Relaxed structures from a DFT study of C2 adsorbed on Al/Sc-terminated Al3Sc(111)

They can include metastable forms and reference structures, such as a clean host or a free molecule. Learned potentials proposed many of the starting structures, and made any amorphous part.

A slab (Al48C2Sc16), relaxed in rev-vdW-DF2 with the first 32 atoms held:
66
Lattice="11.5808 0 0 -5.7904 10.0292 0 0 0 20" pbc="T T F"
Sc 0 0 6
Al 2.895 0 6
Sc 5.79 0 6
Al 8.686 0 6
Al -1.448 2.507 6
Al 1.448 2.507 6
Al 4.343 2.507 6
Al 7.238 2.507 6
Sc -2.895 5.015 6
Al 0 5.015 6
Sc 2.895 5.015 6
Al 5.79 5.015 6
Al -4.343 7.522 6
Al -1.448 7.522 6
Al 1.448 7.522 6
Al 4.343 7.522 6
Al 1.448 0.836 8.364
Al 4.343 0.836 8.364
Al 7.238 0.836 8.364
Al 10.133 0.836 8.364
Sc 0 3.343 8.364
Al 2.895 3.343 8.364
Sc 5.79 3.343 8.364
Al 8.686 3.343 8.364
Al -1.448 5.85 8.364
Al 1.448 5.85 8.364
Al 4.343 5.85 8.364
Al 7.238 5.85 8.364
Sc -2.895 8.358 8.364
Al 0 8.358 8.364
Sc 2.895 8.358 8.364
Al 5.79 8.358 8.364
Sc 2.912 1.662 10.682
Sc 8.684 1.701 10.739
Al 7.221 4.189 10.749
Al -2.913 6.696 10.749
Sc -0.026 6.672 10.739
Al 2.848 6.666 10.666
Al 4.337 9.244 10.666
Al 0.019 1.675 10.804
Al 5.795 1.698 10.764
Al -1.389 4.145 10.751
Al 1.454 4.161 10.804
Al 4.371 4.154 10.751
Al -4.308 9.182 10.751
Al -1.468 9.176 10.764
Al 1.483 9.173 10.787
Sc 5.724 6.724 10.999
Sc -2.8 4.96 13.024
Al 3.627 7.935 12.95
Sc 0.016 10.02 13.046
Sc 3.074 5.153 13.103
Sc 5.759 9.806 13.104
Al 2.922 0.003 13.222
Al 1.483 2.487 13.249
Al 4.354 2.483 13.222
Al -1.323 2.503 13.251
Al 7.238 2.492 13.264
Al 5.959 4.776 13.34
Al 0.066 4.909 13.251
Al -4.051 7.496 13.339
Al -1.434 7.529 13.264
Al 8.65 0.299 13.481
C 4.84 6.44 13.549
Al 1.171 7.403 13.481
C 5.529 7.632 13.549

A slab (Al48C2Sc16), relaxed in rev-vdW-DF2 with the first 32 atoms held:
66
Lattice="11.5808 0 0 -5.7904 10.0292 0 0 0 20" pbc="T T F"
Sc 0 0 6
Al 2.895 0 6
Sc 5.79 0 6
Al 8.686 0 6
Al -1.448 2.507 6
Al 1.448 2.507 6
Al 4.343 2.507 6
Al 7.238 2.507 6
Sc -2.895 5.015 6
Al 0 5.015 6
Sc 2.895 5.015 6
Al 5.79 5.015 6
Al -4.343 7.522 6
Al -1.448 7.522 6
Al 1.448 7.522 6
Al 4.343 7.522 6
Al 1.448 0.836 8.364
Al 4.343 0.836 8.364
Al 7.238 0.836 8.364
Al 10.133 0.836 8.364
Sc 0 3.343 8.364
Al 2.895 3.343 8.364
Sc 5.79 3.343 8.364
Al 8.686 3.343 8.364
Al -1.448 5.85 8.364
Al 1.448 5.85 8.364
Al 4.343 5.85 8.364
Al 7.238 5.85 8.364
Sc -2.895 8.358 8.364
Al 0 8.358 8.364
Sc 2.895 8.358 8.364
Al 5.79 8.358 8.364
Sc 2.913 1.66 10.738
Sc 8.658 1.66 10.739
Al -1.499 4.161 10.659
Al 1.494 4.165 10.656
Sc 5.789 6.711 10.679
Al -0.006 1.715 10.795
Al 5.785 1.751 10.753
Al 4.348 4.204 10.792
Al 7.221 4.2 10.796
Al -2.912 6.736 10.754
Al 2.901 6.731 10.753
Al -4.32 9.189 10.765
Al -1.459 9.177 10.754
Al 1.444 9.177 10.753
Al 4.309 9.189 10.77
Sc -0.008 6.616 11.002
Al -0.002 4.175 12.933
Sc 5.785 0.111 13.022
Sc 0.001 0.019 13.052
Sc -2.696 5.106 13.099
Sc 2.688 5.108 13.101
Al 5.784 5.066 13.243
Al 4.371 7.545 13.231
Al 7.204 7.553 13.23
Al 2.875 0 13.266
Al 8.699 -0.001 13.264
Al 4.405 2.633 13.25
Al 7.17 2.633 13.255
Al -1.566 7.79 13.345
Al 1.554 7.791 13.339
Al 1.707 2.326 13.514
Al 9.879 2.327 13.497
C -0.693 5.974 13.546
C 0.68 5.977 13.542
